Relaxed point defects in Zr3ZnN (Cmcm)

Each is one defect in a periodic cell, named by the atoms that it adds and removes. Nearby atoms may have rearranged, and its site needn't be the most stable one. Unless it was free, the lattice is the bulk crystal's, which may come from another functional.

One N vacancy (N11Zn12Zr36), relaxed in r2SCAN:
59
Lattice="-10.055 0 0 5.0275 5.7461 8.8842 0 22.9844 17.7684" pbc="T T T"
N -6.68 0 0
N -3.375 0 0
Zn -8.394 2.824 2.232
Zn -5.028 2.8 2.223
Zn -1.661 2.824 2.232
Zr -6.705 4.297 4.012
Zr -3.35 4.297 4.012
Zr 0 4.296 4.027
Zr -5.028 5.165 6.632
Zr -1.702 5.175 6.666
Zr 1.702 5.175 6.666
Zr -6.762 7.232 8.461
Zr -3.293 7.232 8.461
Zr 0 7.195 8.457
N -6.701 11.492 8.884
N -3.354 11.492 8.884
N 0 11.492 8.884
Zr -5.028 10.03 9.306
Zr -1.682 10.036 9.313
Zr 1.682 10.036 9.313
Zr -6.699 12.07 11.103
Zr -3.356 12.07 11.103
Zr 0 12.062 11.099
Zn -8.385 14.303 11.106
Zn -5.028 14.322 11.102
Zn -1.67 14.303 11.106
Zr -6.706 15.778 12.915
Zr -3.349 15.778 12.915
Zr 0 15.794 12.892
N -3.353 11.496 13.326
N 0 11.498 13.318
N 3.353 11.496 13.326
N -8.381 17.235 13.326
N -5.028 17.232 13.334
N -1.674 17.235 13.326
Zr -1.679 12.952 13.738
Zr 1.679 12.952 13.738
Zr -5.028 12.936 13.761
Zn -3.358 14.427 15.546
Zn 3.358 14.427 15.546
Zr -1.671 16.66 15.55
Zr 1.671 16.66 15.55
Zn 0 14.408 15.551
Zr -5.028 16.668 15.553
Zr -6.71 18.695 17.34
Zr -3.345 18.695 17.34
Zr 0 18.7 17.347
Zr -5.028 21.536 18.196
Zr -1.734 21.498 18.192
Zr 1.734 21.498 18.192
Zr -6.73 23.556 19.987
Zr -3.325 23.556 19.987
Zr 0 23.566 20.021
Zr -5.028 24.435 22.625
Zr -1.678 24.433 22.64
Zr 1.678 24.433 22.64
Zn -3.367 25.907 24.421
Zn 0 25.931 24.43
Zn 3.367 25.907 24.421
